Relaxed structures from a DFT study of Si on Cu's site at the top of the slip by 1/6[11-2] on (111) in Cu (Fm-3m)

They can include metastable forms and reference structures, such as a clean host or a free molecule. Learned potentials proposed many of the starting structures, and made any amorphous part.

A guest at one site (Cu131Si), relaxed in r2SCAN with the slip held:
132
Lattice="7.5852 -4.3793 0 0 8.7586 0 -0.5942 -0.343 22.775" pbc="T T T"
Cu 6.321 -3.65 0.996
Cu 2.529 -1.46 0.995
Cu 5.057 -1.46 0.996
Cu 1.263 0.729 0.993
Cu 3.793 0.73 0.993
Cu 6.321 0.729 0.996
Cu 0 2.92 0.995
Cu 2.528 2.92 0.993
Cu 5.057 2.92 0.996
Cu 1.264 5.109 0.996
Cu 3.792 5.11 0.996
Cu -0.001 7.299 0.996
Cu 5.057 -2.92 3.058
Cu 1.264 -0.729 3.058
Cu 3.793 -0.729 3.06
Cu 6.321 -0.73 3.061
Cu 0.001 1.459 3.058
Cu 2.528 1.46 3.053
Cu 5.057 1.459 3.059
Cu 1.265 3.649 3.06
Cu 3.792 3.65 3.059
Cu 6.321 3.65 3.063
Cu -0.001 5.839 3.058
Cu 2.528 5.839 3.061
Cu 3.794 -2.191 5.122
Cu 6.32 -2.192 5.121
Cu 0.002 0.001 5.129
Cu 2.528 0.001 5.124
Cu 5.056 0 5.129
Cu 1.265 2.189 5.124
Cu 3.793 2.19 5.123
Cu 6.321 2.189 5.125
Cu -0.001 4.381 5.122
Cu 2.528 4.379 5.129
Cu 5.056 4.38 5.125
Cu 1.261 6.569 5.121
Cu 6.323 -3.647 7.191
Cu 2.527 -1.476 7.176
Cu 5.054 -1.462 7.188
Cu 1.268 0.732 7.201
Cu 3.791 0.734 7.194
Cu 6.318 0.733 7.194
Cu -0.015 2.927 7.176
Cu 2.531 2.916 7.194
Cu 5.069 2.927 7.187
Cu 1.261 5.108 7.188
Cu 3.794 5.105 7.194
Cu 0.003 7.3 7.191
Cu 3.788 -0.727 9.246
Si 2.522 1.456 9.234
Cu 1.265 3.644 9.246
Cu 5.06 -2.92 9.26
Cu 1.275 -0.72 9.265
Cu 6.319 -0.727 9.26
Cu 0.014 1.464 9.265
Cu 5.041 1.461 9.271
Cu 3.786 3.635 9.271
Cu 6.324 3.651 9.262
Cu 0.002 5.842 9.26
Cu 2.53 5.836 9.26
Cu 3.195 0.402 11.346
Cu 1.946 2.565 11.346
Cu 4.457 -1.795 11.38
Cu 6.981 -1.806 11.387
Cu 0.651 0.376 11.405
Cu 5.736 0.385 11.393
Cu 4.486 2.59 11.412
Cu 6.991 2.572 11.385
Cu 0.674 4.757 11.38
Cu 3.202 4.775 11.393
Cu 5.723 4.768 11.385
Cu 1.926 6.949 11.387
Cu 3.195 -1.068 13.437
Cu 1.938 1.119 13.444
Cu 4.46 1.114 13.447
Cu 0.673 3.301 13.437
Cu 3.195 3.306 13.447
Cu 6.989 -3.261 13.456
Cu 5.725 -1.073 13.452
Cu 6.994 1.116 13.453
Cu 5.731 3.309 13.463
Cu 1.933 5.494 13.452
Cu 4.463 5.499 13.453
Cu 0.67 7.683 13.456
Cu 5.727 -2.533 15.516
Cu 1.935 -0.342 15.513
Cu 4.461 -0.344 15.511
Cu 6.992 -0.345 15.51
Cu 0.672 1.847 15.513
Cu 3.199 1.847 15.515
Cu 5.726 1.844 15.515
Cu 1.933 4.035 15.511
Cu 4.46 4.037 15.515
Cu 6.993 4.037 15.518
Cu 0.67 6.226 15.516
Cu 3.198 6.228 15.51
Cu 4.462 -1.803 17.576
Cu 6.992 -1.803 17.577
Cu 0.671 0.387 17.58
Cu 3.199 0.387 17.578
Cu 5.726 0.385 17.576
Cu 1.934 2.577 17.578
Cu 4.463 2.577 17.578
Cu 6.991 2.577 17.578
Cu 0.67 4.765 17.576
Cu 3.197 4.767 17.576
Cu 5.727 4.766 17.578
Cu 1.935 6.956 17.577
Cu 6.99 -3.263 19.642
Cu 3.199 -1.073 19.642
Cu 5.727 -1.074 19.641
Cu 1.935 1.117 19.642
Cu 4.464 1.117 19.641
Cu 6.991 1.116 19.641
Cu 0.67 3.307 19.642
Cu 3.199 3.307 19.641
Cu 5.727 3.306 19.642
Cu 1.934 5.496 19.641
Cu 4.462 5.496 19.641
Cu 0.67 7.685 19.642
Cu 5.727 -2.533 21.707
Cu 1.934 -0.343 21.705
Cu 4.463 -0.343 21.705
Cu 6.991 -0.343 21.706
Cu 0.67 1.846 21.705
Cu 3.199 1.847 21.705
Cu 5.727 1.846 21.706
Cu 1.934 4.037 21.705
Cu 4.462 4.036 21.706
Cu 6.99 4.036 21.706
Cu 0.67 6.226 21.707
Cu 3.198 6.226 21.706

A guest at one site (Cu131Si), relaxed in r2SCAN with the slip held:
132
Lattice="7.5852 -4.3793 0 0 8.7586 0 -0.5942 -0.343 22.775" pbc="T T T"
Cu 6.321 -3.65 0.993
Cu 2.529 -1.46 0.993
Cu 5.057 -1.46 0.996
Cu 1.264 0.73 0.987
Cu 3.792 0.73 0.993
Cu 6.321 0.73 0.992
Cu 0 2.92 0.993
Cu 2.528 2.92 0.993
Cu 5.057 2.92 0.996
Cu 1.264 5.109 0.996
Cu 3.793 5.109 0.992
Cu 0 7.299 0.993
Cu 5.055 -2.92 3.057
Cu 1.264 -0.729 3.057
Cu 3.791 -0.729 3.062
Cu 6.321 -0.728 3.057
Cu 0.001 1.459 3.057
Cu 2.527 1.459 3.056
Cu 5.058 1.459 3.057
Cu 1.264 3.647 3.062
Cu 3.793 3.651 3.057
Cu 6.323 3.651 3.062
Cu -0.002 5.838 3.057
Cu 2.53 5.838 3.057
Cu 3.789 -2.189 5.126
Cu 6.308 -2.183 5.112
Cu 0.006 0.003 5.134
Cu 2.523 0.003 5.133
Cu 5.054 0.003 5.126
Cu 1.264 2.184 5.133
Cu 3.805 2.197 5.112
Cu 6.324 2.191 5.125
Cu -0.001 4.376 5.126
Cu 2.53 4.376 5.126
Cu 5.059 4.381 5.125
Cu 1.264 6.554 5.112
Cu 6.33 -3.649 7.193
Cu 2.524 -1.452 7.192
Cu 5.057 -1.46 7.193
Si 1.266 0.731 7.198
Cu 3.783 0.73 7.193
Cu 6.32 0.731 7.192
Cu 0.004 2.912 7.192
Cu 2.523 2.911 7.193
Cu 5.057 2.92 7.192
Cu 1.264 5.109 7.193
Cu 3.793 5.108 7.192
Cu 0.005 7.307 7.193
Cu 5.059 -2.92 9.262
Cu 1.263 -0.725 9.254
Cu 3.805 -0.736 9.274
Cu 6.324 -0.729 9.26
Cu 0.004 1.456 9.254
Cu 2.523 1.457 9.255
Cu 5.054 1.458 9.261
Cu 3.79 3.648 9.261
Cu 6.307 3.642 9.274
Cu 1.265 3.663 9.274
Cu 0.001 5.842 9.262
Cu 2.531 5.842 9.26
Cu 4.464 -1.805 11.389
Cu 6.992 -1.805 11.378
Cu 0.67 0.387 11.385
Cu 3.198 0.389 11.384
Cu 5.727 0.387 11.383
Cu 1.935 2.575 11.384
Cu 4.461 2.576 11.384
Cu 6.991 2.576 11.385
Cu 0.668 4.768 11.389
Cu 3.199 4.767 11.383
Cu 5.726 4.767 11.385
Cu 1.933 6.958 11.378
Cu 6.991 -3.262 13.45
Cu 3.198 -1.073 13.448
Cu 5.728 -1.073 13.448
Cu 4.462 1.116 13.45
Cu 0.669 3.306 13.448
Cu 3.198 3.306 13.45
Cu 5.727 3.306 13.448
Cu 1.935 5.497 13.448
Cu 0.67 7.685 13.45
Cu 1.935 1.117 13.454
Cu 6.991 1.117 13.45
Cu 4.463 5.495 13.45
Cu 5.727 -2.532 15.512
Cu 1.934 -0.344 15.513
Cu 4.462 -0.344 15.512
Cu 6.991 -0.343 15.512
Cu 0.67 1.847 15.513
Cu 3.199 1.847 15.514
Cu 5.727 1.847 15.512
Cu 1.933 4.036 15.512
Cu 4.463 4.036 15.512
Cu 6.991 4.036 15.513
Cu 0.671 6.225 15.512
Cu 3.198 6.226 15.512
Cu 4.463 -1.803 17.576
Cu 6.991 -1.802 17.577
Cu 0.67 0.387 17.576
Cu 3.199 0.387 17.576
Cu 5.726 0.387 17.575
Cu 1.935 2.577 17.576
Cu 4.463 2.577 17.577
Cu 6.991 2.576 17.576
Cu 0.67 4.766 17.576
Cu 3.198 4.766 17.575
Cu 5.727 4.766 17.576
Cu 1.934 6.955 17.577
Cu 6.991 -3.263 19.64
Cu 3.199 -1.073 19.64
Cu 5.727 -1.073 19.64
Cu 1.935 1.117 19.64
Cu 4.463 1.117 19.64
Cu 6.991 1.117 19.641
Cu 0.67 3.307 19.64
Cu 3.198 3.307 19.64
Cu 5.726 3.306 19.64
Cu 1.934 5.496 19.64
Cu 4.462 5.496 19.641
Cu 0.67 7.686 19.64
Cu 5.727 -2.533 21.704
Cu 1.935 -0.343 21.703
Cu 4.463 -0.344 21.705
Cu 6.992 -0.343 21.705
Cu 0.67 1.847 21.703
Cu 3.199 1.847 21.704
Cu 5.726 1.847 21.705
Cu 1.934 4.037 21.705
Cu 4.462 4.035 21.705
Cu 6.99 4.036 21.703
Cu 0.67 6.226 21.704
Cu 3.199 6.226 21.705

A guest at one site (Cu131Si), relaxed in r2SCAN with the slip held:
132
Lattice="7.5852 -4.3793 0 0 8.7586 0 -0.5942 -0.343 22.775" pbc="T T T"
Cu 6.322 -3.65 0.991
Cu 2.527 -1.459 0.996
Cu 5.057 -1.458 0.992
Cu 1.263 0.729 0.991
Cu 3.794 0.729 0.991
Cu 6.319 0.729 0.991
Cu 0 2.917 0.996
Cu 2.529 2.921 0.991
Cu 5.059 2.921 0.996
Cu 1.266 5.108 0.992
Cu 3.791 5.108 0.991
Cu 0 7.3 0.991
Cu 5.044 -2.912 3.046
Cu 2.541 1.467 3.046
Cu 0 5.825 3.046
Cu 1.259 -0.727 3.066
Cu 3.79 -0.727 3.06
Cu 6.32 -0.733 3.06
Cu 0 1.454 3.066
Cu 5.06 1.461 3.059
Cu 1.265 3.646 3.06
Cu 3.795 3.652 3.059
Cu 6.326 3.652 3.066
Cu 2.525 5.84 3.06
Cu 3.793 -2.19 5.127
Cu 6.326 -2.198 5.128
Si 0 0 5.129
Cu 2.519 0 5.128
Cu 5.056 0 5.128
Cu 1.259 2.182 5.128
Cu 3.792 2.19 5.128
Cu 6.325 2.198 5.127
Cu 0 4.38 5.127
Cu 2.529 4.379 5.128
Cu 5.066 4.379 5.127
Cu 1.26 6.577 5.128
Cu 6.326 -3.652 7.188
Cu 2.541 -1.467 7.208
Cu 5.06 -1.46 7.194
Cu 1.259 0.727 7.188
Cu 3.79 0.728 7.195
Cu 6.32 0.733 7.194
Cu 0 2.934 7.208
Cu 2.525 2.919 7.195
Cu 5.044 2.912 7.208
Cu 1.265 5.112 7.194
Cu 3.795 5.106 7.194
Cu 0 7.305 7.188
Cu 5.059 -2.921 9.259
Cu 1.263 -0.729 9.264
Cu 3.794 -0.728 9.264
Cu 6.32 -0.729 9.264
Cu 0 1.459 9.264
Cu 2.526 1.458 9.26
Cu 5.056 1.458 9.264
Cu 3.791 3.65 9.264
Cu 6.322 3.65 9.264
Cu 1.266 3.65 9.264
Cu 0 5.841 9.259
Cu 2.529 5.837 9.264
Cu 4.463 -1.803 11.382
Cu 6.991 -1.803 11.383
Cu 0.671 0.387 11.388
Cu 3.197 0.387 11.384
Cu 5.727 0.387 11.384
Cu 1.934 2.576 11.384
Cu 4.463 2.577 11.383
Cu 6.991 2.576 11.384
Cu 0.67 4.767 11.382
Cu 3.199 4.766 11.384
Cu 5.726 4.767 11.384
Cu 1.934 6.955 11.383
Cu 6.991 -3.262 13.45
Cu 3.198 -1.073 13.448
Cu 5.727 -1.073 13.448
Cu 1.935 1.117 13.45
Cu 4.463 1.117 13.448
Cu 6.991 1.116 13.448
Cu 0.669 3.306 13.448
Cu 3.199 3.306 13.448
Cu 5.727 3.306 13.45
Cu 1.934 5.496 13.448
Cu 4.462 5.497 13.448
Cu 0.67 7.685 13.45
Cu 5.727 -2.532 15.512
Cu 1.935 -0.343 15.512
Cu 4.462 -0.343 15.511
Cu 6.991 -0.343 15.512
Cu 0.67 1.847 15.512
Cu 3.199 1.847 15.512
Cu 5.727 1.846 15.512
Cu 1.934 4.036 15.511
Cu 4.462 4.036 15.512
Cu 6.991 4.036 15.512
Cu 0.67 6.226 15.512
Cu 3.198 6.226 15.512
Cu 4.463 -1.803 17.575
Cu 6.991 -1.802 17.574
Cu 0.67 0.387 17.575
Cu 3.199 0.387 17.575
Cu 5.726 0.387 17.576
Cu 1.934 2.577 17.575
Cu 4.462 2.576 17.575
Cu 6.991 2.576 17.575
Cu 0.67 4.766 17.575
Cu 3.198 4.766 17.576
Cu 5.727 4.766 17.575
Cu 1.935 6.956 17.574
Cu 6.991 -3.262 19.637
Cu 3.199 -1.073 19.64
Cu 5.727 -1.073 19.64
Cu 1.934 1.117 19.639
Cu 4.462 1.117 19.64
Cu 6.991 1.117 19.639
Cu 0.67 3.307 19.64
Cu 3.198 3.306 19.64
Cu 5.726 3.306 19.637
Cu 1.935 5.496 19.64
Cu 4.463 5.496 19.639
Cu 0.671 7.685 19.637
Cu 5.727 -2.533 21.703
Cu 1.934 -0.343 21.702
Cu 4.463 -0.343 21.702
Cu 6.991 -0.343 21.705
Cu 0.67 1.847 21.702
Cu 3.199 1.847 21.705
Cu 5.726 1.847 21.702
Cu 1.934 4.036 21.702
Cu 4.463 4.036 21.702
Cu 6.991 4.036 21.697
Cu 0.67 6.226 21.703
Cu 3.198 6.226 21.705

A guest at one site (Cu131Si), relaxed in r2SCAN with the slip held:
132
Lattice="7.5852 -4.3793 0 0 8.7586 0 -0.5942 -0.343 22.775" pbc="T T T"
Cu 6.33 -3.649 0.997
Cu 2.524 -1.452 0.997
Cu 5.057 -1.46 0.997
Si 1.264 0.73 0.997
Cu 3.783 0.73 0.997
Cu 6.321 0.73 0.997
Cu 0.005 2.911 0.997
Cu 2.524 2.911 0.997
Cu 5.057 2.92 0.997
Cu 1.264 5.109 0.997
Cu 3.793 5.109 0.997
Cu 0.005 7.307 0.997
Cu 5.059 -2.922 3.065
Cu 1.264 -0.724 3.058
Cu 3.805 -0.737 3.078
Cu 6.324 -0.73 3.065
Cu 0.005 1.457 3.058
Cu 2.523 1.457 3.058
Cu 5.054 1.458 3.065
Cu 3.789 3.648 3.065
Cu 6.309 3.642 3.078
Cu 1.264 3.664 3.078
Cu -0.001 5.842 3.065
Cu 2.529 5.842 3.065
Cu 3.793 -2.192 5.133
Cu 6.323 -2.191 5.128
Cu 0.001 0.001 5.134
Cu 2.528 0.001 5.133
Cu 5.058 0.001 5.133
Cu 1.264 2.189 5.133
Cu 3.79 2.188 5.128
Cu 6.321 2.188 5.133
Cu -0.002 4.38 5.133
Cu 2.53 4.38 5.133
Cu 5.055 4.38 5.133
Cu 1.264 6.571 5.128
Cu 6.321 -3.649 7.196
Cu 2.528 -1.46 7.196
Cu 5.057 -1.46 7.193
Cu 1.265 0.73 7.202
Cu 3.793 0.73 7.196
Cu 6.321 0.73 7.196
Cu 0 2.919 7.196
Cu 2.529 2.919 7.196
Cu 5.057 2.919 7.193
Cu 1.264 5.109 7.193
Cu 3.793 5.109 7.196
Cu 0 7.299 7.196
Cu 5.057 -2.919 9.26
Cu 1.264 -0.73 9.262
Cu 3.792 -0.73 9.261
Cu 6.321 -0.73 9.26
Cu -0.001 1.46 9.262
Cu 2.53 1.46 9.262
Cu 5.057 1.461 9.259
Cu 1.264 3.649 9.261
Cu 3.793 3.649 9.259
Cu 6.321 3.649 9.261
Cu 0 5.839 9.26
Cu 2.528 5.839 9.26
Cu 4.463 -1.803 11.381
Cu 6.991 -1.802 11.381
Cu 0.67 0.387 11.381
Cu 3.199 0.387 11.381
Cu 5.726 0.387 11.38
Cu 1.934 2.577 11.381
Cu 4.462 2.576 11.381
Cu 6.991 2.576 11.381
Cu 0.67 4.766 11.381
Cu 3.198 4.766 11.38
Cu 5.726 4.766 11.381
Cu 1.935 6.955 11.381
Cu 6.991 -3.263 13.445
Cu 3.199 -1.073 13.445
Cu 5.727 -1.073 13.446
Cu 1.935 1.117 13.445
Cu 4.463 1.117 13.446
Cu 6.991 1.117 13.446
Cu 0.67 3.307 13.445
Cu 3.198 3.306 13.446
Cu 5.726 3.306 13.445
Cu 1.934 5.496 13.446
Cu 4.463 5.496 13.446
Cu 0.67 7.686 13.445
Cu 5.727 -2.533 15.508
Cu 1.935 -0.343 15.507
Cu 4.463 -0.344 15.509
Cu 6.992 -0.343 15.509
Cu 0.67 1.847 15.507
Cu 3.199 1.847 15.509
Cu 5.726 1.847 15.509
Cu 1.934 4.037 15.509
Cu 4.462 4.035 15.509
Cu 6.99 4.036 15.507
Cu 0.67 6.226 15.508
Cu 3.199 6.226 15.509
Cu 4.463 -1.803 17.575
Cu 6.991 -1.803 17.572
Cu 0.67 0.387 17.566
Cu 3.198 0.387 17.572
Cu 5.727 0.387 17.571
Cu 1.934 2.577 17.572
Cu 4.463 2.577 17.575
Cu 6.991 2.577 17.572
Cu 0.67 4.766 17.575
Cu 3.198 4.766 17.571
Cu 5.727 4.766 17.572
Cu 1.934 6.956 17.572
Cu 6.992 -3.263 19.636
Cu 3.197 -1.072 19.64
Cu 5.727 -1.071 19.636
Cu 1.933 1.116 19.635
Cu 4.464 1.116 19.635
Cu 6.989 1.116 19.636
Cu 0.67 3.304 19.64
Cu 3.199 3.308 19.635
Cu 5.729 3.308 19.64
Cu 1.936 5.495 19.636
Cu 4.461 5.495 19.636
Cu 0.67 7.686 19.636
Cu 5.714 -2.525 21.691
Cu 1.929 -0.34 21.71
Cu 4.46 -0.34 21.704
Cu 6.99 -0.346 21.704
Cu 0.67 1.841 21.71
Cu 5.73 1.848 21.704
Cu 3.211 1.854 21.691
Cu 1.936 4.033 21.704
Cu 4.465 4.038 21.704
Cu 6.996 4.039 21.711
Cu 0.67 6.211 21.691
Cu 3.195 6.226 21.704

A guest at one site (Cu131Si), relaxed in r2SCAN with the slip held:
132
Lattice="7.5852 -4.3793 0 0 8.7586 0 -0.5942 -0.343 22.775" pbc="T T T"
Cu 6.318 -3.65 0.999
Cu 2.527 -1.457 0.999
Cu 5.058 -1.457 0.999
Cu 1.252 0.723 1.013
Cu 3.793 0.736 0.993
Cu 6.334 0.723 1.013
Cu 0.002 2.917 0.999
Cu 2.534 2.917 0.993
Cu 5.052 2.917 0.993
Cu 1.267 5.109 0.999
Cu 3.793 5.124 1.013
Cu -0.002 7.297 0.999
Cu 5.058 -2.919 3.068
Cu 1.264 -0.732 3.068
Cu 3.792 -0.728 3.063
Cu 6.321 -0.732 3.068
Cu -0.002 1.461 3.068
Cu 2.529 1.46 3.068
Cu 5.056 1.46 3.068
Cu 1.266 3.648 3.063
Cu 3.793 3.649 3.068
Cu 6.319 3.648 3.063
Cu 0.002 5.84 3.068
Cu 2.527 5.84 3.068
Cu 3.793 -2.19 5.129
Cu 6.321 -2.19 5.132
Cu 0 0 5.128
Cu 2.529 0 5.131
Cu 5.056 0 5.131
Cu 1.264 2.19 5.131
Cu 3.793 2.19 5.137
Cu 6.321 2.19 5.132
Cu 0 4.379 5.129
Cu 2.528 4.379 5.131
Cu 5.057 4.379 5.132
Cu 1.264 6.569 5.132
Cu 6.322 -3.65 7.193
Cu 2.529 -1.46 7.193
Cu 5.056 -1.46 7.193
Cu 1.264 0.73 7.194
Cu 3.793 0.729 7.196
Cu 6.321 0.73 7.194
Cu 0 2.92 7.193
Cu 2.528 2.92 7.196
Cu 5.058 2.92 7.196
Cu 1.264 5.109 7.193
Cu 3.793 5.109 7.194
Cu 0 7.3 7.193
Cu 5.057 -2.92 9.258
Cu 1.264 -0.73 9.259
Cu 3.793 -0.73 9.26
Cu 6.321 -0.73 9.259
Cu 0 1.46 9.259
Cu 2.528 1.459 9.259
Cu 5.057 1.46 9.259
Cu 1.264 3.65 9.26
Cu 3.793 3.65 9.259
Cu 6.322 3.65 9.259
Cu 0 5.839 9.258
Cu 2.528 5.839 9.259
Cu 4.463 -1.803 11.38
Cu 6.991 -1.803 11.38
Cu 0.669 0.386 11.379
Cu 3.198 0.387 11.379
Cu 5.727 0.387 11.378
Cu 1.934 2.577 11.379
Cu 4.463 2.577 11.379
Cu 6.991 2.576 11.379
Cu 0.67 4.767 11.38
Cu 3.198 4.767 11.378
Cu 5.727 4.766 11.379
Cu 1.934 6.956 11.38
Cu 6.991 -3.263 13.445
Cu 3.198 -1.073 13.444
Cu 5.727 -1.073 13.445
Cu 1.933 1.116 13.442
Cu 4.463 1.116 13.442
Cu 6.991 1.116 13.445
Cu 0.67 3.306 13.444
Cu 3.198 3.307 13.442
Cu 5.727 3.307 13.444
Cu 1.935 5.496 13.445
Cu 4.462 5.496 13.445
Cu 0.669 7.686 13.445
Cu 5.727 -2.533 15.506
Cu 1.934 -0.343 15.507
Cu 4.463 -0.343 15.507
Cu 6.991 -0.343 15.509
Cu 0.67 1.846 15.507
Cu 3.198 1.846 15.501
Cu 5.727 1.846 15.507
Cu 1.935 4.036 15.507
Cu 4.462 4.036 15.507
Cu 6.991 4.036 15.51
Cu 0.67 6.226 15.506
Cu 3.198 6.226 15.509
Cu 4.464 -1.804 17.571
Cu 6.989 -1.804 17.57
Cu 0.672 0.388 17.575
Cu 3.198 0.388 17.57
Cu 5.725 0.388 17.575
Cu 1.935 2.576 17.57
Cu 4.462 2.576 17.57
Cu 6.993 2.576 17.57
Cu 0.67 4.768 17.571
Cu 3.199 4.764 17.575
Cu 5.727 4.768 17.57
Cu 1.933 6.955 17.57
Cu 6.993 -3.26 19.639
Cu 3.198 -1.087 19.626
Cu 5.724 -1.072 19.639
Cu 1.939 1.12 19.646
Cu 4.457 1.119 19.645
Cu 6.989 1.119 19.639
Cu 0.657 3.314 19.626
Cu 3.198 3.301 19.645
Cu 5.739 3.313 19.626
Cu 1.933 5.493 19.639
Cu 4.464 5.493 19.639
Cu 0.673 7.687 19.639
Cu 5.727 -2.533 21.707
Cu 1.939 -0.335 21.707
Cu 4.458 -0.335 21.707
Cu 6.991 -0.343 21.707
Cu 0.68 1.847 21.707
Si 3.198 1.847 21.707
Cu 5.717 1.847 21.707
Cu 1.939 4.028 21.707
Cu 4.458 4.028 21.707
Cu 6.991 4.036 21.707
Cu 0.67 6.226 21.707
Cu 3.198 6.226 21.707
